Relaxed surfaces of BNi (Cmcm)

Miller indices refer to the conventional cell with roughly a = 2.9 Å, b = 7.3 Å, c = 3.0 Å. A slab's termination, or an adsorbate's site, needn't be the most stable one. Unless it was free, the lattice is the bulk crystal's, which may come from another functional.

A (111) slab (8 B and 8 Ni atoms), relaxed in RPBE:
16
Lattice="3.9931 0 0 -1.1074 4.0762 0 0 0 20.8185" pbc="T T F"
B 0.465 4.008 7.07
Ni 1.519 2.045 7.233
Ni 3.52 0.404 7.537
B -0.493 2.612 7.549
B 0.422 1.777 8.951
Ni 0.443 3.95 9.207
Ni 2.437 2.319 9.635
B 3.535 0.422 9.754
B -0.649 3.655 11.065
Ni 0.449 1.757 11.184
Ni 2.443 0.126 11.612
B 2.464 2.299 11.868
B 3.379 1.464 13.27
Ni -0.635 3.672 13.281
Ni 1.366 2.031 13.586
B 2.421 0.068 13.748

A (111) slab with H added as an adsorbate (16 B, 1 H and 16 Ni atoms), relaxed in RPBE with the first 16 atoms held:
33
Lattice="2.8858 4.0762 0 -5.1005 4.0762 0 0 0 20.8185" pbc="T T F"
B -3.528 4.008 5.82
B 0.465 4.008 5.82
Ni -2.474 2.045 5.983
Ni -3.581 6.121 5.983
Ni -0.473 0.404 6.287
B -0.493 2.612 6.299
Ni -1.58 4.48 6.287
B -1.601 6.688 6.299
B 0.422 1.777 7.701
B -0.686 5.853 7.701
Ni -3.551 3.95 7.957
Ni 0.443 3.95 7.957
Ni -1.556 2.319 8.385
Ni -2.664 6.395 8.385
B -0.458 0.422 8.504
B -1.566 4.498 8.504
B -0.647 3.646 9.807
B -1.736 7.725 9.817
Ni 0.454 1.748 9.931
Ni -0.67 5.823 9.946
Ni 1.346 4.201 10.309
Ni -2.65 4.161 10.408
B -1.537 2.286 10.607
B -2.646 6.36 10.605
B -0.615 1.474 12.012
Ni -0.598 3.673 11.957
B -1.759 5.52 11.985
Ni -1.791 7.761 11.982
Ni 1.346 2.06 12.321
Ni 0.242 6.086 12.33
B 1.298 4.169 12.486
B -2.678 4.196 12.605
H -2.734 3.436 13.607

A (111) slab with H added as an adsorbate (16 B, 1 H and 16 Ni atoms), relaxed in RPBE with the first 16 atoms held:
33
Lattice="2.8858 4.0762 0 -5.1005 4.0762 0 0 0 20.8185" pbc="T T F"
B -3.528 4.008 5.82
B 0.465 4.008 5.82
Ni -2.474 2.045 5.983
Ni -3.581 6.121 5.983
Ni -0.473 0.404 6.287
B -0.493 2.612 6.299
Ni -1.58 4.48 6.287
B -1.601 6.688 6.299
B 0.422 1.777 7.701
B -0.686 5.853 7.701
Ni -3.551 3.95 7.957
Ni 0.443 3.95 7.957
Ni -1.556 2.319 8.385
Ni -2.664 6.395 8.385
B -0.458 0.422 8.504
B -1.566 4.498 8.504
B -0.644 3.655 9.818
B -1.755 7.733 9.808
Ni -0.656 5.837 9.933
Ni 0.441 1.757 9.958
Ni -2.656 4.215 10.352
Ni 1.327 4.198 10.359
B -1.519 2.314 10.639
B -2.633 6.384 10.603
B -1.737 5.566 12.014
Ni -1.743 7.775 12.017
B -0.624 1.508 12.082
Ni -0.633 3.714 12.09
Ni 0.218 6.155 12.33
Ni 1.377 2.073 12.377
B -2.692 4.168 12.5
B 1.316 4.206 12.478
H -0.093 2.318 13.111

A (111) slab with CO added as an adsorbate (16 B, 1 C, 16 Ni and 1 O atoms), relaxed in RPBE with the first 16 atoms held:
34
Lattice="2.8858 4.0762 0 -5.1005 4.0762 0 0 0 20.8185" pbc="T T F"
B -3.528 4.008 5.82
B 0.465 4.008 5.82
Ni -2.474 2.045 5.983
Ni -3.581 6.121 5.983
Ni -0.473 0.404 6.287
B -0.493 2.612 6.299
Ni -1.58 4.48 6.287
B -1.601 6.688 6.299
B 0.422 1.777 7.701
B -0.686 5.853 7.701
Ni -3.551 3.95 7.957
Ni 0.443 3.95 7.957
Ni -1.556 2.319 8.385
Ni -2.664 6.395 8.385
B -0.458 0.422 8.504
B -1.566 4.498 8.504
B -0.636 3.654 9.813
B -1.752 7.728 9.807
Ni 0.441 1.748 9.924
Ni -0.656 5.831 9.931
Ni -2.647 4.208 10.333
Ni 1.354 4.179 10.416
B -1.53 2.3 10.606
B -2.64 6.367 10.598
B -0.642 1.471 11.981
Ni -0.665 3.692 12.005
B -1.717 5.552 12.045
Ni -1.72 7.742 11.975
Ni 1.356 2.003 12.296
Ni 0.237 6.155 12.325
B -2.691 4.162 12.494
B 1.33 4.235 12.728
C 1.384 3.846 14.166
O 1.397 3.573 15.297

A (111) slab with CO added as an adsorbate (16 B, 1 C, 16 Ni and 1 O atoms), relaxed in RPBE with the first 16 atoms held:
34
Lattice="2.8858 4.0762 0 -5.1005 4.0762 0 0 0 20.8185" pbc="T T F"
B -3.528 4.008 5.82
B 0.465 4.008 5.82
Ni -2.474 2.045 5.983
Ni -3.581 6.121 5.983
Ni -0.473 0.404 6.287
B -0.493 2.612 6.299
Ni -1.58 4.48 6.287
B -1.601 6.688 6.299
B 0.422 1.777 7.701
B -0.686 5.853 7.701
Ni -3.551 3.95 7.957
Ni 0.443 3.95 7.957
Ni -1.556 2.319 8.385
Ni -2.664 6.395 8.385
B -0.458 0.422 8.504
B -1.566 4.498 8.504
B -0.665 3.647 9.814
B -1.752 7.725 9.807
Ni 0.449 1.759 9.921
Ni -0.657 5.829 10.036
Ni 1.335 4.2 10.347
Ni -2.67 4.194 10.359
B -1.538 2.299 10.635
B -2.657 6.369 10.599
B -0.626 1.467 11.976
Ni -0.638 3.685 11.993
B -1.745 5.554 12.008
Ni -1.757 7.763 11.992
Ni 1.341 2.045 12.319
B 1.326 4.122 12.477
B -2.707 4.207 12.471
Ni 0.252 6.135 12.552
C 0.073 6.134 14.348
O -0.033 6.136 15.495
